Relaxed structures: amorphous Si35Ge28Sb7Te30

A learned potential made each cell by melting and quenching, and DFT then relaxed it at 0 K.

A cell of the glass, with its volume free (Ge28Sb6Si35Te30), relaxed in r2SCAN+rVV10:
99
Lattice="13.9955 0 0 0 13.9955 0 0 0 13.9955" pbc="T T T"
Ge 3.123 9.15 0.136
Ge 11.193 10.746 0.072
Ge 0.204 13.135 0.07
Si 7.983 8.471 0.555
Te 2.799 13.354 0.637
Ge 10.439 8.544 0.748
Si 0.894 9.435 1.03
Te 1.945 3.245 1.057
Si 6.624 10.345 1.106
Ge 13.861 7.23 1.228
Ge 1.903 5.882 1.413
Si 6.713 6.656 1.446
Si 10.923 12.164 1.924
Si 4.644 9.376 1.973
Ge 9.016 13.552 1.983
Si 12.899 13.395 2.081
Te 12.297 1.765 2.324
Te 8.583 5.225 2.376
Si 7.289 11.98 2.654
Si 5.04 7.3 3.033
Ge 10.971 8.523 3.124
Ge 9.438 1.701 3.178
Te 6.483 1.88 3.185
Si 1.078 10.224 3.246
Ge 3.416 12.933 3.167
Si 13.009 7.397 3.425
Si 3.362 10.578 3.495
Si 5.706 13.559 3.512
Te 12.636 4.907 3.6
Si 2.972 6.219 3.588
Si 10.669 10.792 3.835
Si 13.965 12.241 3.858
Si 9.376 7.011 4.021
Te 3.587 3.811 4.229
Si 8.392 10.87 4.454
Si 0.465 8.557 4.804
Te 1.696 13.724 4.978
Si 5.62 7.919 5.238
Ge 7.911 8.56 5.209
Si 12.258 11.571 5.361
Te 9.507 0.62 5.746
Ge 2.268 7.285 5.811
Te 4.043 9.834 5.84
Ge 10.198 5.804 5.963
Ge 1.879 3.46 6.137
Te 8.167 4.114 6.053
Si 12.484 4.817 6.101
Si 8.151 12.511 6.098
Te 5.627 13.157 6.129
Te 12.741 2.257 6.371
Te 13.172 9.619 6.712
Ge 0.669 5.501 7.022
Ge 11.504 13.225 7.035
Ge 5.68 1.759 7.13
Te 5.087 6.312 7.174
Te 9.063 7.821 7.566
Te 2.973 1.826 7.771
Si 7.463 5.751 7.812
Te 9.427 11.76 8.081
Te 2.178 11.844 8.649
Te 5.849 9.817 8.748
Si 12.765 2.61 8.907
Te 10.333 3.314 9.23
Si 0.116 4.569 9.228
Te 6.189 0.373 9.441
Sb 2.496 7.734 9.538
Te 12.582 6.677 9.638
Te 13.134 0.275 9.808
Ge 4.574 12.064 9.936
Ge 7.574 5.057 10.142
Te 11.729 10.566 10.187
Ge 7.896 2.478 10.548
Si 1.982 10.148 10.451
Si 4.786 8.423 10.559
Ge 10.075 5.559 10.663
Sb 3.853 3.153 11.034
Ge 1.439 4.314 11.242
Sb 7.878 10.864 11.156
Te 2.821 0.566 11.337
Ge 6.238 6.705 11.409
Si 13.838 9.894 11.461
Si 1.742 6.604 11.785
Si 13.563 7.589 11.849
Te 10.338 0.114 11.969
Sb 8.393 8.172 11.985
Ge 4.056 10.188 12.069
Si 10.265 11.575 12.066
Ge 0.327 0.823 12.172
Si 6.073 11.243 13.018
Sb 13.842 3.282 13.128
Te 10.725 4.956 13.154
Te 5.903 13.732 13.247
Te 7.966 2.885 13.266
Ge 5.346 5.823 13.562
Si 3.155 6.827 13.633
Si 12.045 7.068 13.609
Ge 13.598 10.822 13.608
Ge 8.406 0.307 13.72
Sb 4.772 3.199 13.802

A cell of the glass, with its volume free (Ge28Sb8Si35Te30), relaxed in r2SCAN+rVV10:
101
Lattice="14.1841 0 0 0 14.1841 0 0 0 14.1841" pbc="T T T"
Si 11.498 6.103 0.369
Ge 8.185 3.383 0.499
Ge 0.512 8.659 0.699
Si 4.768 5.767 0.953
Si 4.565 8.142 0.962
Sb 14.009 5.967 1.123
Ge 5.196 0.428 1.211
Sb 12.406 9.971 1.336
Te 8.482 9.822 1.352
Si 3.122 11.498 1.495
Ge 12.158 2.668 1.561
Te 5.562 12.052 1.554
Si 0.244 0.318 1.827
Ge 7.359 5.915 1.787
Ge 1.456 2.488 1.892
Si 2.586 9.154 1.865
Te 7.518 1.292 2.244
Si 9.957 5.869 2.197
Si 6.634 8.284 2.172
Te 12.09 0.217 2.736
Si 3.361 1.135 2.659
Te 3.112 5.468 2.915
Te 10.23 3.556 3.204
Te 2.005 13.134 3.244
Si 13.23 6.105 3.649
Si 2.636 7.857 3.811
Te 11.063 7.39 3.96
Te 8.981 12.237 4.115
Sb 13.602 3.545 4.437
Te 6.625 9.273 4.5
Si 6.81 2.284 4.614
Ge 4.405 1.94 4.694
Te 7.339 4.849 4.662
Si 0.832 6.897 4.934
Ge 3.529 4.159 5.289
Ge 4.226 8.741 5.314
Ge 11.094 11.034 5.3
Te 4.746 12.493 5.515
Te 0.486 10.486 5.601
Ge 1.25 4.729 5.954
Ge 8.94 13.63 6.277
Ge 5.425 5.176 6.446
Ge 3.061 10.703 6.382
Si 3.726 0.441 6.466
Te 1.197 0.563 6.521
Ge 8.348 1.851 6.528
Te 11.748 3.119 6.538
Si 0.609 8.179 6.796
Te 11.544 13.327 6.783
Si 4.624 7.325 7.107
Te 9.796 9.857 7.478
Te 12.96 6.951 8.051
Si 0.446 4.977 8.23
Ge 2.509 7.527 8.168
Te 8.128 11.972 8.283
Si 6.683 1.757 8.363
Si 6.053 4.031 8.411
Si 4.61 0.689 8.61
Te 5.757 8.997 8.676
Ge 2.507 11.299 8.734
Ge 1.042 1.417 9.018
Sb 13.091 3.094 9.02
Ge 10.804 11.972 9.105
Te 8.095 5.268 9.252
Sb 13.936 11.543 9.315
Si 2.241 5.634 9.58
Si 3.339 9.225 9.568
Si 4.111 4.209 9.72
Sb 4.582 12.549 9.835
Si 3.232 2.073 9.895
Te 10.215 1.133 9.968
Si 0.535 13.741 10.482
Ge 7.711 1.546 10.613
Sb 6.581 6.983 11.042
Te 8.593 9.681 11.11
Te 12.407 8.153 11.446
Ge 2.676 13.275 11.598
Si 13.466 10.45 11.668
Ge 5.261 4.68 11.768
Si 2.95 8.573 11.771
Te 6.994 13.472 11.925
Si 3.403 1.27 12.115
Sb 1.725 6.295 12.07
Si 13.531 0.588 12.232
Si 11.13 0.733 12.322
Te 0.113 3.022 12.344
Te 11.134 4.647 12.476
Ge 6.835 2.947 12.554
Ge 1.231 9.824 12.809
Te 5.1 9.253 12.931
Si 5.507 1.003 13.043
Te 10.287 12.675 13.192
Si 9.132 8.77 13.309
Si 3.509 4.821 13.366
Te 8.107 6.426 13.382
Si 12.569 11.643 13.523
Ge 2.058 11.971 13.574
Ge 2.34 2.684 13.736
Si 11.372 8.317 13.763
Ge 10.473 2.495 13.881
Ge 0.037 13.304 13.995

A cell of the glass, with its volume free (Ge28Sb6Si35Te30), relaxed in r2SCAN+rVV10:
99
Lattice="13.9445 0 0 0 13.9445 0 0 0 13.9445" pbc="T T T"
Ge 10.944 13.448 0.074
Ge 9.503 5.099 0.492
Si 7.745 8.824 0.525
Si 11.742 8.398 0.617
Ge 13.02 12.36 0.939
Si 0.624 0.174 1.085
Ge 13.246 2.25 1.175
Ge 9.651 7.496 1.29
Te 2.97 11.017 1.509
Ge 5.397 0.673 1.573
Si 3.513 2.226 1.58
Si 7.773 1.342 1.84
Si 4.08 8.729 1.897
Ge 9.834 13.939 2.176
Ge 6.458 4.946 2.281
Ge 0.472 4.187 2.388
Si 6.337 9.069 2.356
Ge 10.263 3.882 2.564
Te 13.263 8.861 2.619
Te 3.906 4.455 2.701
Si 4.612 12.594 2.677
Si 12.567 11.3 2.996
Sb 1.702 1.252 3.181
Sb 11.627 1.674 3.211
Si 8.022 3.295 3.179
Te 10.047 11.464 3.196
Te 12.208 5.425 3.31
Te 6.718 11.368 3.397
Si 6.906 7.062 3.462
Te 9.355 7.406 3.92
Si 3.626 7.775 4.146
Te 3.485 13.638 4.667
Te 1.448 6.711 4.79
Ge 1.182 9.787 5.007
Te 13.787 12.199 5.003
Te 7.441 1.864 5.201
Te 3.825 10.013 5.287
Te 5.46 6.462 5.433
Te 0.228 2.893 6.263
Ge 2.404 4.523 6.252
Te 11.026 0.059 6.559
Te 10.345 4.389 6.677
Te 7.849 11.409 6.85
Te 12.7 7.794 6.884
Ge 9.329 2.026 7.049
Sb 10.624 9.942 6.952
Sb 5.662 13.854 7.13
Ge 6.329 9.078 7.331
Ge 0.829 9.39 7.458
Te 4.471 2.519 7.634
Te 8.937 7.723 7.692
Te 3.711 12.028 8.055
Ge 1.54 5.534 8.381
Si 12.33 0.666 8.659
Si 13.37 2.79 8.676
Te 2.709 7.887 8.712
Si 11.626 4.417 8.875
Ge 13.184 6.247 8.94
Si 13.832 10.807 9.248
Si 8.563 1.751 9.351
Te 6.241 5.446 9.397
Si 11.461 10.603 9.356
Si 0.091 13.143 9.365
Ge 7.882 11.79 9.454
Ge 2.422 13.724 9.558
Sb 6.562 0.155 9.811
Si 3.34 2.042 9.833
Ge 1.389 3.583 9.993
Te 6.15 9.801 10.082
Si 10.514 0.598 10.192
Si 9.467 7.291 10.188
Si 8.015 3.834 10.395
Si 10.064 12.214 10.374
Si 10.096 5.002 10.597
Si 11.152 8.791 10.785
Ge 7.175 7.481 10.896
Ge 13.231 7.658 10.946
Sb 1.117 9.645 11.3
Te 2.895 12.286 11.714
Ge 13.524 13.456 11.69
Si 4.635 2.175 11.872
Si 11.654 0.917 12.206
Si 6.755 3.313 12.305
Si 0.827 3.633 12.363
Si 11.137 4.822 12.728
Ge 13.363 11.175 12.745
Ge 9.842 11.712 12.724
Si 11.307 9.896 12.828
Si 1.579 0.183 12.913
Si 12.556 2.935 12.924
Te 5.343 13.911 13.019
Ge 12.635 6.659 13.094
Ge 2.678 2.326 13.239
Si 6.523 7.301 13.196
Te 8.47 1.719 13.321
Te 7.428 11.129 13.435
Te 4.051 7.713 13.455
Ge 7.106 5.093 13.866
Te 0.966 5.663 13.915

A cell of the glass, with its volume free (Ge28Sb8Si35Te30), relaxed in r2SCAN+rVV10:
101
Lattice="14.0434 0 0 0 14.0434 0 0 0 14.0434" pbc="T T T"
Te 4.103 4.361 0.078
Te 8.303 1.639 0.195
Te 0.404 5.98 0.286
Ge 8.332 5.588 0.595
Ge 13.731 8.497 0.601
Si 1.942 11.645 0.697
Sb 11.044 5.507 0.771
Ge 0.219 1.615 1.173
Si 5.46 7.902 1.218
Si 3.765 12.935 1.347
Sb 6.21 12.006 1.491
Si 4.741 2.403 1.555
Ge 1.736 9.475 1.58
Te 13.84 12.545 1.716
Ge 11.623 7.984 1.759
Si 9.837 9.592 1.884
Te 10.338 12.027 2.161
Te 10.705 1.523 2.677
Ge 5.868 9.693 2.667
Si 7.457 4.985 2.781
Te 13.832 3.887 2.873
Sb 4.998 5.937 2.871
Ge 6.708 2.676 2.978
Te 3.088 2.134 3.619
Ge 8.109 9.241 3.606
Si 3.25 13.567 3.581
Si 2.066 9.169 3.938
Ge 7.185 12.911 3.89
Ge 12.628 7.761 4.002
Si 0.966 12.908 3.976
Si 12.522 2.275 4.245
Te 1.073 6.846 4.227
Sb 8.459 1.196 4.36
Si 4.339 9.375 4.486
Si 8.883 5.627 4.671
Ge 10.885 11.975 4.824
Si 8.534 11.187 4.933
Si 5.338 2.681 5.007
Si 5.245 7.315 5.024
Si 12.44 9.981 4.993
Si 0.681 10.79 4.966
Si 5.006 12.966 5.084
Ge 11.234 6.162 5.226
Ge 7.599 7.517 5.344
Te 13.84 0.474 5.567
Si 11.657 3.842 5.756
Si 4.906 10.864 6.167
Si 5.485 0.776 6.407
Te 9.144 3.837 6.494
Ge 5.957 4.456 6.576
Te 3.927 6.142 6.785
Si 7.156 10.722 6.773
Te 9.901 0.14 6.927
Te 11.74 9.485 7.436
Te 1.311 11.388 7.455
Si 7.511 0.382 7.637
Ge 10.637 6.908 7.578
Te 13.302 3.569 7.652
Te 7.809 8.496 7.77
Sb 3.521 1.411 8.053
Te 0.861 6.995 8.249
Si 3.735 10.739 8.21
Si 5.31 3.236 8.547
Si 12.646 5.881 8.536
Si 7.142 12.319 8.486
Ge 14.029 9.443 8.979
Te 7.34 2.029 9.535
Te 13.667 13.753 9.586
Sb 11.486 1.528 9.685
Te 3.375 8.743 9.732
Ge 5.125 12.015 9.75
Te 9.094 11.593 9.878
Ge 3.898 0.035 10.333
Te 4.871 4.958 10.328
Ge 12.7 5.577 10.934
Te 9.299 4.637 11.019
Ge 11.941 10.645 10.951
Si 9.857 13.726 11.12
Te 1.581 3.224 11.281
Ge 12.948 3.132 11.367
Te 6.339 8.004 11.397
Ge 1.566 13.833 11.449
Sb 1.085 6.466 11.527
Te 10.09 8.601 11.65
Si 5.871 10.589 11.667
Si 5.45 0.917 11.988
Sb 14.01 9.345 12.148
Ge 3.596 10.137 12.05
Ge 5.653 3.364 12.24
Si 10.862 6.22 12.3
Ge 1.581 11.479 12.389
Ge 7.715 13.923 12.353
Te 11.26 12.43 12.826
Si 7.891 3.851 13.01
Si 1.763 1.514 13.239
Si 7.418 11.568 13.179
Te 12.206 2.084 13.63
Si 7.233 7.639 13.767
Ge 8.729 9.535 13.802
Te 3.332 8.123 13.867
Ge 4.014 0.786 13.964

A cell of the glass, with its volume free (Ge28Sb6Si35Te30), relaxed in r2SCAN+rVV10:
99
Lattice="13.9764 0 0 0 13.9764 0 0 0 13.9764" pbc="T T T"
Si 2.377 13.617 0
Si 4.52 12.571 0.071
Si 4.162 4.797 0.256
Te 7.704 10.811 0.387
Sb 6.723 4.764 0.837
Si 3.105 6.809 0.826
Te 5.069 8.356 0.776
Si 3.669 10.484 0.757
Te 10.213 3.898 0.894
Si 7.916 0.571 1.04
Si 3.298 2.815 1.09
Ge 9.597 12.596 1.078
Si 5.878 13.625 1.698
Si 13.635 5.979 2.121
Si 13.783 3.613 2.178
Te 8.216 7.222 2.315
Ge 1.684 13.273 2.292
Si 4.673 1.517 2.449
Te 13.138 12.633 2.419
Te 11.643 9.293 2.732
Si 1.954 3.178 2.946
Si 6.153 3.289 2.978
Ge 10.053 5.529 3.086
Te 1.793 7.112 3.058
Te 2.727 10.953 3.051
Te 8.247 1.834 3.3
Si 12.017 6.907 3.505
Te 12.082 2.431 3.599
Ge 6.683 12.379 3.73
Te 6.19 9.827 3.821
Sb 2.633 0.982 4.196
Ge 2.726 4.942 4.367
Te 9.398 12.288 4.41
Si 8.19 8.49 4.526
Ge 5.19 4.854 4.744
Si 10.126 9.786 4.728
Ge 13.916 1.475 5.341
Sb 9.066 4.619 5.453
Si 12.328 7.012 5.788
Te 5.713 13.347 5.94
Te 4.073 8.703 6.027
Te 12.623 13.316 6.171
Te 4.702 2.83 6.29
Si 8.113 6.995 6.383
Si 1.49 4.889 6.456
Ge 11.51 4.851 6.519
Ge 5.705 6.654 6.523
Ge 13.591 3.423 6.831
Ge 11.111 8.864 6.767
Ge 8.128 12.873 6.849
Te 0.816 10.781 6.996
Ge 0.336 6.863 7.102
Te 9.868 0.745 7.556
Ge 1.999 8.52 7.643
Te 2.279 0.405 7.858
Ge 3.197 4.149 7.989
Si 9.568 7.593 8.174
Ge 12.307 10.557 8.158
Te 7.553 10.787 8.287
Ge 13.902 13.021 8.542
Si 10.839 5.651 8.659
Ge 4.645 6.033 8.693
Te 6.077 1.666 9.213
Si 0.12 3.311 9.215
Ge 12.958 6.691 9.233
Si 2.246 2.373 9.368
Ge 8.648 1.851 9.6
Ge 3.117 7.765 9.662
Te 12.103 1.938 9.877
Te 3.828 11.943 9.928
Ge 10.183 3.81 10.189
Si 9.1 10.898 10.33
Ge 9.89 8.594 10.405
Sb 12.595 9.041 10.378
Ge 10.956 12.533 10.421
Si 0.176 5.183 10.599
Te 6.082 5.292 10.787
Si 3.913 9.639 10.958
Si 2.181 6.188 11.206
Te 6.325 8.918 11.248
Si 3.285 2.386 11.506
Te 9.095 0.189 11.555
Si 5.382 1.208 11.589
Ge 5.479 12.746 11.834
Si 3.874 4.663 11.897
Si 7.347 11.171 11.882
Te 0.968 12.172 12.331
Ge 10.555 4.954 12.401
Si 12.999 4.796 12.591
Sb 9.347 7.264 12.637
Ge 2.365 9.781 12.86
Te 11.151 11.385 13.02
Te 7.207 2.385 13.134
Ge 1.537 7.474 13.132
Si 1.97 1.881 13.391
Te 12.004 1.189 13.492
Sb 13.01 7.121 13.831
Si 13.82 2.92 13.876
Si 12.972 12.87 13.909

A cell of the glass, with its volume free (Ge28Sb8Si35Te30), relaxed in r2SCAN+rVV10:
101
Lattice="14.0751 0 0 0 14.0751 0 0 0 14.0751" pbc="T T T"
Te 13.049 2.016 0.154
Ge 8.492 10.632 0.164
Ge 3.524 1.985 0.401
Ge 4.475 10.734 0.363
Si 9.25 2.476 0.522
Te 2.466 12.49 0.502
Te 12.853 7.993 0.591
Te 3.674 4.675 0.756
Ge 4.179 8.304 0.815
Ge 6.551 11.453 1.376
Te 10.329 4.521 1.649
Ge 6.696 13.886 1.582
Sb 6.581 7.387 1.733
Si 0.377 9.362 2.016
Sb 6.229 4.511 2.11
Te 9.985 11.016 2.316
Ge 8.786 0.954 2.386
Si 2.407 8.319 2.558
Si 2.974 1.282 2.669
Te 0.329 4.838 2.914
Te 11.348 0.645 3.07
Te 0.72 0.43 3.234
Te 4.744 13.583 3.338
Ge 7.649 10.607 3.406
Te 13.47 10.842 3.743
Ge 1.89 6.543 4.114
Te 11.191 6.945 4.133
Si 7.104 8.398 4.08
Te 3.549 10.039 4.077
Si 10.409 4.455 4.223
Te 3.539 2.981 4.4
Te 7.936 1.892 4.665
Ge 0.406 2.836 4.757
Ge 11.912 2.552 4.905
Te 4.336 6.106 5.023
Si 8.931 7.391 5.189
Ge 5.396 1.213 5.401
Si 5.146 8.479 5.406
Te 8.219 4.992 5.493
Te 7.242 11.988 5.561
Ge 1.097 10.277 5.774
Te 0.307 7.217 6.15
Te 11.091 13.17 6.186
Te 1.621 12.871 6.348
Si 11.766 1.36 7.127
Ge 1.529 3.958 7.14
Ge 6.726 0.261 7.619
Te 9.104 8.255 7.55
Ge 8.448 10.779 7.56
Si 5.188 8.847 7.778
Te 12.922 9.987 8.068
Te 6.016 2.812 8.205
Si 10.014 12.438 8.327
Sb 2.228 1.567 8.386
Sb 9.643 2.346 8.416
Si 1.496 7.615 8.39
Te 13.294 4.781 8.49
Te 5.452 6.414 8.527
Si 2.47 11.792 8.468
Ge 2.849 5.665 8.642
Si 13.632 1.17 8.718
Ge 3.032 9.415 8.662
Sb 4.917 12.692 8.829
Si 6.466 10.518 8.855
Si 8.667 0.049 9.195
Si 11.818 11.7 9.564
Ge 13.531 7.882 9.804
Si 13.063 2.903 10.15
Si 13.227 13.452 10.202
Sb 7.994 5.83 10.489
Ge 1.208 12.234 10.53
Si 3.212 2.608 10.608
Si 5.557 2.509 10.653
Ge 10.751 2.785 10.819
Si 2.771 4.868 10.922
Si 3.44 9.207 11.129
Si 7.056 10.126 11.092
Ge 4.643 13.071 11.392
Sb 0.891 9.742 11.481
Si 8.382 13.886 11.52
Te 10.843 8.394 11.617
Ge 10.891 10.925 11.607
Si 6.23 0.631 11.894
Si 6.465 4.263 11.928
Te 10.345 5.069 11.995
Ge 7.038 7.894 11.977
Si 8.648 11.618 12.04
Ge 4.969 10.814 12.064
Ge 0.235 2.958 12.203
Si 2.445 13.435 12.189
Si 2.235 1.67 12.449
Si 4.461 5.352 12.425
Te 0.795 5.505 12.418
Ge 12.354 0.108 12.49
Si 4.609 7.64 12.544
Ge 10.086 1.16 12.605
Te 12.232 11.856 13.839
Sb 8.891 8.025 13.886
Si 0.056 10.072 13.914
Si 5.842 1.417 14.048
Si 7.159 3.367 13.997
